Relaxed crystal structures

As3Te4 (R-3m), relaxed in r2SCAN+D4:
{"group": "R-3m", "cell": {"a": 4.182, "c": 37.22}, "sites": [["As", "3a", 0, 0, 0], ["As", "6c", 0, 0, 0.4263], ["Te", "6c", 0, 0, 0.1337], ["Te", "6c", 0, 0, 0.2889]]}

Sb3Se4 (R-3m), relaxed in r2SCAN+D4:
{"group": "R-3m", "cell": {"a": 4.198, "c": 37.477}, "sites": [["Sb", "3a", 0, 0, 0], ["Sb", "6c", 0, 0, 0.4268], ["Se", "6c", 0, 0, 0.1303], ["Se", "6c", 0, 0, 0.2905]]}

Sb3Te4 (R-3m), relaxed in r2SCAN+D4:
{"group": "R-3m", "cell": {"a": 4.456, "c": 39.35}, "sites": [["Sb", "3a", 0, 0, 0], ["Sb", "6c", 0, 0, 0.4263], ["Te", "6c", 0, 0, 0.1328], ["Te", "6c", 0, 0, 0.2892]]}

Bi3Se4 (R-3m), relaxed in r2SCAN+D4:
{"group": "R-3m", "cell": {"a": 4.325, "c": 38.055}, "sites": [["Bi", "3a", 0, 0, 0], ["Bi", "6c", 0, 0, 0.4276], ["Se", "6c", 0, 0, 0.1304], ["Se", "6c", 0, 0, 0.2908]]}

Bi3Se4 (R-3m), relaxed in vdW-DF-cx:
{"group": "R-3m", "cell": {"a": 4.315, "c": 36.891}, "sites": [["Bi", "3a", 0, 0, 0], ["Bi", "6c", 0, 0, 0.4296], ["Se", "6c", 0, 0, 0.1349], ["Se", "6c", 0, 0, 0.2892]]}

As3Se4 (R-3m), relaxed in r2SCAN+D4:
{"group": "R-3m", "cell": {"a": 3.908, "c": 36.253}, "sites": [["As", "3a", 0, 0, 0], ["As", "6c", 0, 0, 0.4243], ["Se", "6c", 0, 0, 0.1273], ["Se", "6c", 0, 0, 0.2912]]}
